Relaxed structures from a DFT study of the aqueous cleavage of the Si-Si bond of Si(OH)3-SiH3 (a cluster model of silicon) by H3PO4; 3 further explicit waters

They can include metastable forms and fragments. Learned potentials proposed many of the starting structures.

The reactants' complex (15 H, 10 O, 1 P and 2 Si atoms, singlet), relaxed in B3LYP-D4 in a continuum of water:
28
pbc="F F F"
O 0.682 -1.314 -0.421
Si 1.787 -0.144 -0.848
O 1.05 0.959 -1.817
O 2.321 0.506 0.565
Si 3.611 -1.043 -2
O -0.193 -1.417 1.998
P -0.733 -0.037 2.506
O -0.656 -0.108 4.079
O -2.265 0.047 2.196
O 0.058 1.125 2.011
O -2.778 0.469 -0.315
O -1.58 -1.57 -1.737
O -0.804 2.302 -0.323
H -0.135 -1.44 -0.996
H 0.359 1.526 -1.391
H 1.616 0.793 1.195
H 4.259 -2.102 -1.183
H 3.157 -1.646 -3.281
H 4.619 0.008 -2.302
H 0.163 -1.419 1.041
H -1.135 -0.841 4.506
H -2.519 0.178 1.217
H -3.676 0.772 -0.521
H -2.178 1.249 -0.446
H -2.093 -0.842 -1.312
H -1.528 -1.333 -2.676
H -0.902 3.266 -0.331
H -0.507 2.056 0.586

The products' complex (15 H, 10 O, 1 P and 2 Si atoms, singlet), relaxed in B3LYP-D4 in a continuum of water:
28
pbc="F F F"
O 2.173 0.844 -1.767
Si 0.693 1.149 -1.168
O -0.359 1.335 -2.386
O 0.781 2.469 -0.231
Si 3.109 -1.614 1.023
O -2.016 0.553 0.68
P -0.893 -0.542 0.812
O -0.296 -0.328 2.238
O -1.349 -1.935 0.608
O 0.227 -0.148 -0.228
O -2.781 -2.171 -1.774
O 1.136 1.868 2.43
O -2.888 0.514 -1.787
H 2.288 0.128 -2.41
H -1.313 1.11 -2.254
H 0.965 2.352 0.732
H 1.918 -2.356 1.498
H 2.991 -0.182 1.384
H 4.321 -2.179 1.67
H -2.472 0.589 -0.222
H 0.235 0.518 2.38
H 3.234 -1.757 -0.446
H -2.305 -2.208 -0.912
H -3.615 -2.643 -1.624
H 2.06 1.661 2.653
H 0.85 2.529 3.083
H -2.974 -0.472 -1.907
H -3.722 0.916 -2.076

An intermediate (15 H, 10 O, 1 P and 2 Si atoms, singlet), relaxed in B3LYP-D4 in a continuum of water:
28
pbc="F F F"
O 0.883 1.182 0.769
Si 1.389 -0.378 0.272
O 3.078 -0.096 0.562
O 1.342 -1.582 1.452
Si 1.476 -0.853 -2.024
O -1.594 0.849 1.602
P -1.848 -0.334 0.568
O -2.502 -1.496 1.395
O -2.845 0.069 -0.488
O -0.487 -0.748 0.016
O -0.229 2.853 -1.13
O -2.027 1.519 -2.304
O -0.708 -2.593 2.892
H 1.595 1.699 1.178
H 3.528 0.467 -0.084
H 2.21 -1.74 1.854
H 0.522 -0.009 -2.796
H 2.824 -0.655 -2.632
H 1.096 -2.274 -2.268
H -0.67 1.2 1.48
H -1.854 -1.948 2.043
H -2.403 0.869 -1.529
H 0.486 3.144 -1.719
H 0.2 2.264 -0.462
H -1.611 0.956 -2.982
H -1.262 2.079 -1.866
H -0.675 -2.21 3.782
H 0.088 -2.233 2.419
